Relaxed structures from a DFT study of one Li atom on free-standing pristine monolayer 1H-MoS2, at 4% biaxial tension

They can include metastable forms and reference structures, such as a clean host or a free molecule. Learned potentials proposed many of the starting structures, and made any amorphous part.

A slab (LiMo27S54, net moment 1 μB), relaxed in r2SCAN+rVV10:
82
Lattice="14.8468 8.5718 0 -14.8468 8.5718 0 0 0 17" pbc="T T F"
S 6.603 3.815 6.249
S -8.251 6.67 6.249
S -4.954 6.667 6.247
S -1.652 6.664 6.248
S 1.65 6.664 6.249
S 4.951 6.668 6.248
S 8.248 6.672 6.248
S -6.597 9.527 6.247
S -3.3 9.521 6.246
S -0.001 9.517 6.249
S 3.299 9.521 6.249
S 6.594 9.528 6.249
S -4.946 12.381 6.248
S -1.66 0.959 6.27
S 1.658 0.959 6.27
S -6.605 3.814 6.251
S -3.312 3.811 6.255
S -0.002 3.81 6.252
S 3.309 3.812 6.255
S -11.546 6.666 6.256
S 11.544 6.667 6.253
S -9.892 9.53 6.253
S 9.89 9.532 6.255
S -1.645 12.372 6.253
S 1.644 12.372 6.255
S 4.943 12.38 6.251
S -0.001 15.226 6.271
Mo -0.002 1.919 7.772
Mo 3.321 1.917 7.778
Mo -8.254 4.766 7.766
Mo -4.959 4.769 7.768
Mo -1.655 4.764 7.767
Mo 1.652 4.763 7.767
Mo 4.957 4.769 7.768
Mo 8.252 4.766 7.764
Mo -13.187 7.614 7.772
Mo -9.893 7.623 7.767
Mo -6.6 7.622 7.763
Mo -3.303 7.617 7.763
Mo -0.001 7.615 7.764
Mo 3.301 7.616 7.764
Mo 6.598 7.623 7.765
Mo 9.891 7.623 7.767
Mo 13.185 7.614 7.771
Mo -8.24 10.482 7.766
Mo -4.948 10.476 7.762
Mo -1.651 10.466 7.766
Mo 1.649 10.466 7.768
Mo 4.945 10.475 7.765
Mo 8.238 10.482 7.769
Mo 11.524 10.489 7.779
Mo -3.298 13.327 7.766
Mo -0.001 13.308 7.78
Mo 3.296 13.327 7.77
S -1.666 0.963 9.288
S 1.664 0.964 9.288
S -6.607 3.817 9.284
S -3.314 3.825 9.284
S -0.002 3.821 9.283
S 3.312 3.824 9.284
S 6.606 3.816 9.282
S -11.537 6.662 9.283
S -8.247 6.671 9.281
S -4.954 6.672 9.281
S -1.653 6.668 9.279
S 1.65 6.667 9.28
S 4.952 6.671 9.282
S 8.246 6.67 9.281
S 11.535 6.661 9.281
S -9.879 9.527 9.284
S -6.593 9.527 9.279
S -3.304 9.519 9.279
S -0.002 9.513 9.282
S 3.301 9.517 9.282
S 6.591 9.527 9.283
S 9.877 9.526 9.286
S -4.948 12.378 9.279
S -1.656 12.363 9.285
S 1.653 12.363 9.287
S 4.946 12.378 9.282
S -0.002 15.219 9.288
Li -14.844 8.571 10.754

A slab (LiMo27S54, net moment 1 μB), relaxed in r2SCAN+rVV10:
82
Lattice="14.8468 8.5718 0 -14.8468 8.5718 0 0 0 17" pbc="T T F"
S -1.652 0.961 6.278
S 1.659 0.957 6.265
S -6.606 3.813 6.259
S -3.307 3.808 6.26
S 0.006 3.809 6.262
S 3.304 3.813 6.26
S 6.603 3.812 6.259
S -11.546 6.674 6.261
S -8.249 6.668 6.255
S -4.951 6.666 6.254
S -1.652 6.661 6.256
S 1.65 6.664 6.255
S 4.949 6.669 6.255
S 8.244 6.674 6.262
S 11.54 6.662 6.277
S -9.893 9.529 6.259
S -6.599 9.524 6.255
S -3.299 9.517 6.258
S -0.001 9.518 6.257
S 3.296 9.523 6.254
S 6.592 9.528 6.258
S 9.888 9.531 6.264
S -4.946 12.377 6.26
S -1.652 12.371 6.263
S 1.645 12.376 6.261
S 4.943 12.385 6.257
S 0.007 15.236 6.277
Mo 0.018 1.912 7.784
Mo 3.309 1.911 7.78
Mo -8.253 4.766 7.772
Mo -4.956 4.766 7.774
Mo -1.652 4.759 7.775
Mo 1.654 4.766 7.774
Mo 4.953 4.767 7.774
Mo 8.251 4.763 7.775
Mo -13.181 7.632 7.784
Mo -9.892 7.623 7.775
Mo -6.599 7.62 7.771
Mo -3.302 7.614 7.771
Mo 0 7.614 7.772
Mo 3.298 7.619 7.771
Mo 6.591 7.624 7.774
Mo 9.881 7.633 7.783
Mo 13.196 7.619 7.775
Mo -8.244 10.478 7.774
Mo -4.95 10.47 7.774
Mo -1.65 10.464 7.778
Mo 1.649 10.469 7.773
Mo 4.942 10.478 7.772
Mo 8.237 10.482 7.779
Mo 11.527 10.486 7.784
Mo -3.299 13.313 7.783
Mo -0.005 13.314 7.783
Mo 3.297 13.336 7.775
S -1.652 0.975 9.292
S 1.666 0.961 9.298
S -6.609 3.818 9.29
S -3.309 3.819 9.291
S 0.008 3.82 9.291
S 3.306 3.818 9.291
S 6.601 3.811 9.289
S -11.535 6.67 9.291
S -8.246 6.668 9.289
S -4.951 6.669 9.288
S -1.652 6.663 9.287
S 1.651 6.667 9.288
S 4.946 6.67 9.289
S 8.234 6.671 9.29
S 11.527 6.654 9.292
S -9.887 9.528 9.292
S -6.599 9.522 9.288
S -3.302 9.513 9.29
S 0.002 9.513 9.29
S 3.297 9.521 9.288
S 6.586 9.528 9.291
S 9.88 9.535 9.298
S -4.953 12.369 9.292
S -1.652 12.362 9.297
S 1.653 12.368 9.289
S 4.945 12.384 9.288
S 0.019 15.228 9.293
Li 13.196 7.619 10.746

A slab (LiMo27S54, net moment 1 μB), relaxed in r2SCAN+rVV10:
82
Lattice="14.8468 8.5718 0 -14.8468 8.5718 0 0 0 17" pbc="T T F"
S -6.586 3.802 6.257
S -3.289 3.805 6.264
S 0.016 3.807 6.275
S 3.328 3.801 6.261
S -8.235 6.659 6.257
S -4.937 6.658 6.257
S -1.638 6.653 6.26
S 1.675 6.654 6.26
S 4.974 6.658 6.257
S 8.273 6.658 6.256
S -13.171 9.507 6.277
S -9.878 9.519 6.26
S -6.58 9.514 6.254
S -3.281 9.512 6.253
S 0.018 9.506 6.256
S 3.32 9.511 6.253
S 6.619 9.515 6.254
S 9.915 9.52 6.261
S 13.21 9.508 6.277
S -8.224 12.374 6.257
S -4.928 12.37 6.254
S -1.629 12.362 6.257
S 1.669 12.363 6.258
S 4.965 12.37 6.254
S -3.275 15.222 6.26
S 0.019 15.216 6.265
S 3.313 15.222 6.263
Mo -3.295 1.907 7.782
Mo 0.019 1.894 7.776
Mo -8.235 4.753 7.772
Mo -4.941 4.756 7.778
Mo -1.65 4.76 7.784
Mo 1.687 4.756 7.78
Mo 4.977 4.756 7.777
Mo -9.881 7.611 7.775
Mo -6.584 7.612 7.771
Mo -3.286 7.612 7.773
Mo 0.017 7.604 7.773
Mo 3.324 7.612 7.772
Mo 6.622 7.612 7.771
Mo 9.92 7.608 7.774
Mo -11.512 10.477 7.782
Mo -8.224 10.468 7.773
Mo -4.93 10.465 7.769
Mo -1.632 10.459 7.771
Mo 1.67 10.458 7.771
Mo 4.968 10.465 7.77
Mo 8.261 10.469 7.773
Mo -6.574 13.324 7.771
Mo -3.28 13.315 7.773
Mo 0.02 13.31 7.779
Mo 3.319 13.315 7.774
Mo -1.628 16.159 7.783
Mo 1.665 16.159 7.786
S -3.298 3.81 9.298
S 0.019 3.82 9.291
S 3.334 3.806 9.296
S -8.232 6.659 9.288
S -4.939 6.663 9.289
S -1.64 6.665 9.291
S 1.678 6.664 9.288
S 4.976 6.663 9.289
S 8.271 6.656 9.287
S -13.159 9.505 9.293
S -9.867 9.517 9.291
S -6.577 9.514 9.287
S -3.283 9.514 9.287
S 0.018 9.508 9.287
S 3.322 9.512 9.287
S 6.616 9.515 9.288
S 9.904 9.516 9.289
S 13.198 9.501 9.293
S -8.218 12.374 9.289
S -4.93 12.367 9.287
S -1.633 12.357 9.29
S 1.672 12.357 9.29
S 4.967 12.367 9.288
S 8.255 12.373 9.29
S -3.284 15.214 9.291
S 0.017 15.206 9.299
S 3.323 15.214 9.291
Li 0.024 1.896 10.747

A slab (LiMo27S54, net moment 1 μB), relaxed in r2SCAN+rVV10:
82
Lattice="14.8468 8.5718 0 -14.8468 8.5718 0 0 0 17" pbc="T T F"
S -0.001 4.007 6.926
S -11.378 6.568 6.926
S 11.376 6.568 6.925
S -1.648 0.951 7.034
S 1.646 0.951 7.034
S -6.572 3.794 6.983
S -3.294 3.824 6.984
S 3.291 3.824 6.984
S 6.57 3.794 6.982
S -8.187 6.642 6.979
S 8.185 6.642 6.978
S -4.93 6.669 6.979
S -1.66 6.734 6.979
S 1.658 6.733 6.979
S 4.927 6.669 6.978
S -9.89 9.511 6.984
S -6.608 9.505 6.978
S -3.312 9.541 6.978
S 3.31 9.541 6.979
S 6.606 9.506 6.978
S 9.888 9.511 6.984
S -0.001 9.556 6.983
S -5.003 12.34 6.978
S 5.001 12.34 6.979
S -1.667 12.38 6.984
S 1.665 12.38 6.985
S -0.001 15.242 7.034
Li -0.001 0 8.494
Mo -3.322 1.917 8.5
Mo 3.32 1.917 8.5
Mo -0.001 2.252 8.499
Mo -8.209 4.739 8.501
Mo 8.206 4.739 8.501
Mo -4.932 4.768 8.501
Mo -1.655 4.844 8.501
Mo 1.653 4.844 8.501
Mo 4.93 4.768 8.501
Mo -12.898 7.446 8.499
Mo 12.896 7.446 8.499
Mo -9.825 7.582 8.501
Mo -6.571 7.607 8.501
Mo 6.569 7.607 8.501
Mo 9.823 7.582 8.5
Mo -3.304 7.651 8.501
Mo -0.001 7.667 8.501
Mo 3.302 7.651 8.501
Mo -8.254 10.458 8.501
Mo -4.976 10.458 8.501
Mo -1.665 10.49 8.501
Mo 1.663 10.49 8.501
Mo 4.973 10.458 8.501
Mo 8.251 10.458 8.501
Mo -3.369 13.289 8.5
Mo -0.001 13.309 8.5
Mo 3.367 13.289 8.501
S -1.647 0.95 9.964
S 1.644 0.95 9.964
S -6.572 3.794 10.02
S -3.293 3.823 10.016
S 3.291 3.824 10.016
S 6.57 3.794 10.019
S -8.187 6.642 10.024
S 8.185 6.642 10.023
S -4.93 6.669 10.024
S -1.66 6.733 10.023
S 1.658 6.733 10.023
S 4.927 6.669 10.024
S -9.891 9.511 10.016
S -6.609 9.506 10.023
S -3.312 9.541 10.024
S 3.31 9.541 10.024
S 6.606 9.506 10.024
S 9.888 9.511 10.016
S -0.001 9.556 10.02
S -5.003 12.341 10.023
S 5.001 12.34 10.024
S -1.667 12.381 10.016
S 1.664 12.381 10.017
S -0.001 15.244 9.964
S -0.001 4.005 10.075
S -11.379 6.569 10.075
S 11.377 6.569 10.074
